Relaxed point defects in CdZn4Te5 (P3m1)

Each is one defect in a periodic cell, named by the atoms that it adds and removes. Nearby atoms may have rearranged, and its site needn't be the most stable one. Unless it was free, the lattice is the bulk crystal's, which may come from another functional.

Rb in place of one Zn atom (Cd8RbTe40Zn31, charge -1), loosely relaxed in r2SCAN+rVV10:
80
Lattice="8.68 0 0 4.34 7.5171 0 0 0 35.9829" pbc="T T T"
Cd 8.562 7.51 0.021
Cd 8.68 0.337 0.158
Te 2.267 3.865 2.294
Te 6.344 3.717 2.573
Te 8.583 7.397 2.773
Te 8.589 0.404 2.93
Zn 4.197 2.485 3.308
Zn 10.992 6.255 3.321
Zn 6.155 6.185 3.385
Rb 8.817 3.649 4.729
Te 4.257 2.44 6.069
Te 10.839 6.194 6.125
Te 6.55 6.157 6.182
Cd 8.714 7.506 7.417
Cd 2.357 3.808 7.592
Cd 6.231 3.777 7.573
Cd 4.374 7.054 7.603
Te 8.619 2.299 7.677
Te 8.682 7.425 10.275
Zn 8.585 2.316 10.44
Te 2.209 3.669 10.423
Te 6.339 3.71 10.421
Te 4.319 7.196 10.441
Zn 4.279 2.353 11.325
Zn 10.768 6.114 11.314
Zn 6.563 6.16 11.294
Te 8.713 2.455 13.625
Te 4.359 2.435 13.934
Te 6.542 6.203 13.9
Te 10.858 6.216 13.923
Zn 0.036 0.055 14.65
Zn 2.128 3.674 14.671
Zn 6.629 3.656 14.659
Zn 8.701 7.463 14.752
Te 2.151 3.685 17.326
Te 6.51 3.679 17.313
Te 4.332 7.462 17.306
Te 8.671 7.446 17.382
Zn 4.319 2.441 18.173
Zn 8.661 2.427 18.189
Zn 6.476 6.174 18.166
Zn 10.848 6.178 18.175
Te 4.346 2.503 20.81
Te 8.686 2.499 20.821
Te 6.509 6.254 20.807
Te 10.861 6.256 20.812
Zn 0.014 0.006 21.68
Zn 4.353 0.005 21.665
Zn 2.186 3.765 21.679
Zn 6.522 3.764 21.678
Te 8.673 0 24.306
Te 2.171 3.753 24.308
Te 6.505 3.752 24.306
Te 8.675 7.515 24.298
Zn 4.328 2.491 25.18
Zn 8.669 2.497 25.17
Zn 6.495 6.25 25.155
Zn 10.834 6.25 25.165
Te 4.364 2.564 27.796
Te 8.705 2.575 27.786
Te 6.526 6.321 27.769
Te 10.875 6.32 27.782
Zn 4.37 0.06 28.637
Zn 8.716 0.079 28.646
Zn 6.549 3.836 28.669
Zn 10.887 3.834 28.681
Te 4.297 0.026 31.24
Te 8.665 0.087 31.25
Te 6.498 3.827 31.278
Te 10.844 3.833 31.289
Zn 4.32 2.518 32.089
Zn 10.825 6.353 32.119
Zn 8.647 2.558 32.187
Zn 6.45 6.324 32.168
Te 4.567 2.42 34.656
Te 8.923 2.74 34.749
Te 10.877 6.644 34.699
Te 6.348 6.407 34.767
Cd 2.632 4.105 35.571
Cd 6.658 3.88 35.84

Rb in place of one Zn atom (Cd8RbTe40Zn31, charge +1), relaxed in r2SCAN+rVV10:
80
Lattice="8.68 0 0 4.34 7.5171 0 0 0 35.9829" pbc="T T T"
Cd 6.469 3.591 0.182
Te 4.381 6.478 2.393
Te 2.736 4.27 2.496
Te 4.17 0.037 2.744
Te 6.999 3.262 2.874
Zn 4.664 2.518 3.709
Zn 6.644 5.692 3.775
Zn 10.577 6.452 3.857
Rb 1.257 1.611 4.022
Te 4.037 2.639 6.247
Te 6.416 6.329 6.318
Te 10.931 6.511 6.36
Te 8.312 2.981 6.52
Cd 4.313 0.135 7.474
Cd 8.789 0.475 7.518
Cd 10.599 4.023 7.605
Cd 6.051 3.926 7.759
Te 4.216 0.072 10.264
Te 8.563 0.075 10.276
Te 10.746 3.842 10.351
Te 6.346 3.846 10.463
Zn 8.561 2.546 11.189
Zn 10.712 6.343 11.196
Zn 6.369 6.373 11.223
Zn 4.186 2.529 11.253
Te 8.612 2.611 13.806
Te 6.441 6.377 13.827
Te 10.783 6.377 13.807
Te 4.258 2.588 13.852
Zn 4.283 0.099 14.715
Zn 8.622 0.122 14.694
Zn 6.45 3.869 14.678
Zn 10.787 3.879 14.691
Te 4.268 0.019 17.323
Te 8.604 0.027 17.306
Te 6.43 3.785 17.296
Te 10.768 3.787 17.306
Zn 4.251 2.518 18.165
Zn 8.589 2.519 18.167
Zn 6.424 6.272 18.17
Zn 10.772 6.272 18.175
Te 4.311 2.518 20.79
Te 8.653 2.518 20.79
Te 6.483 6.276 20.793
Te 10.824 6.276 20.796
Zn 4.325 0.02 21.649
Zn 8.665 0.02 21.644
Zn 6.493 3.777 21.642
Zn 10.833 3.779 21.646
Te 2.15 3.723 24.281
Te 6.49 3.716 24.277
Te 4.321 7.475 24.279
Te 8.661 7.475 24.285
Zn 4.311 2.454 25.123
Zn 8.655 2.452 25.115
Zn 6.482 6.209 25.122
Zn 10.826 6.214 25.137
Te 4.362 2.492 27.767
Te 8.723 2.469 27.759
Te 6.541 6.219 27.765
Te 10.887 6.246 27.786
Zn 2.2 3.744 28.614
Zn 6.564 3.719 28.589
Zn 4.403 7.502 28.618
Zn 8.709 7.51 28.576
Te 6.572 3.633 31.243
Te 8.678 7.459 31.222
Te 2.198 3.697 31.278
Te 4.409 7.452 31.282
Zn 10.856 6.22 31.994
Zn 4.376 2.425 32.057
Zn 6.55 6.12 32.058
Zn 8.728 2.42 32.179
Te 10.946 6.476 34.626
Te 4.385 2.475 34.716
Te 6.807 5.937 34.713
Te 8.734 2.511 34.861
Cd 10.945 3.952 35.615
Cd 4.692 7.411 35.569
Cd 4.398 0.005 35.92

Rb in place of one Zn atom (Cd8RbTe40Zn31, atomic moments summing to 0.6 μB), relaxed in r2SCAN+rVV10:
80
Lattice="8.68 0 0 4.34 7.5171 0 0 0 35.9829" pbc="T T T"
Cd 6.484 3.605 0.213
Te 4.447 6.625 2.321
Te 2.525 4.045 2.509
Te 4.255 0.004 2.795
Te 6.981 3.25 2.908
Zn 4.561 2.588 3.564
Zn 6.598 5.738 3.64
Zn 10.789 6.393 3.687
Rb 1.241 1.553 4.201
Te 4.063 2.634 6.205
Te 6.419 6.288 6.299
Te 10.908 6.484 6.273
Te 8.291 2.936 6.652
Cd 4.307 0.122 7.392
Cd 8.751 0.367 7.493
Cd 10.643 4.013 7.531
Cd 6.004 3.939 7.76
Te 4.226 0.071 10.229
Te 8.563 0.074 10.293
Te 10.749 3.846 10.319
Te 6.338 3.862 10.478
Zn 8.564 2.563 11.145
Zn 4.177 2.526 11.219
Zn 10.714 6.339 11.171
Zn 6.383 6.39 11.208
Te 4.256 2.581 13.84
Te 8.612 2.613 13.791
Te 6.447 6.379 13.829
Te 10.78 6.374 13.804
Zn 4.286 0.097 14.71
Zn 8.622 0.125 14.67
Zn 6.448 3.866 14.657
Zn 10.787 3.876 14.673
Te 4.27 0.019 17.329
Te 8.606 0.029 17.297
Te 6.432 3.784 17.29
Te 10.77 3.786 17.302
Zn 4.253 2.519 18.164
Zn 8.591 2.518 18.164
Zn 6.423 6.272 18.167
Zn 10.776 6.271 18.173
Te 4.312 2.519 20.793
Te 8.653 2.518 20.791
Te 6.482 6.276 20.795
Te 10.826 6.278 20.797
Zn 4.325 0.021 21.658
Zn 8.666 0.021 21.658
Zn 6.495 3.778 21.656
Zn 10.834 3.78 21.657
Te 6.488 3.714 24.283
Te 10.827 3.722 24.284
Te 4.318 7.477 24.285
Te 8.657 7.475 24.286
Zn 4.306 2.453 25.142
Zn 8.653 2.451 25.145
Zn 6.477 6.207 25.143
Zn 10.822 6.213 25.153
Te 4.359 2.494 27.767
Te 8.728 2.473 27.773
Te 6.544 6.225 27.768
Te 10.889 6.249 27.783
Zn 6.561 3.724 28.616
Zn 8.717 7.514 28.606
Zn 2.209 3.757 28.658
Zn 4.405 7.502 28.654
Te 6.556 3.648 31.24
Te 8.683 7.463 31.229
Te 2.207 3.709 31.289
Te 4.407 7.45 31.287
Zn 4.376 2.422 32.116
Zn 6.557 6.128 32.104
Zn 10.851 6.226 32.071
Zn 8.718 2.43 32.169
Te 4.393 2.459 34.74
Te 6.776 5.974 34.723
Te 10.972 6.487 34.659
Te 8.738 2.591 34.791
Cd 0.373 0.017 35.623
Cd 2.291 3.962 35.689
Cd 8.746 7.501 35.978
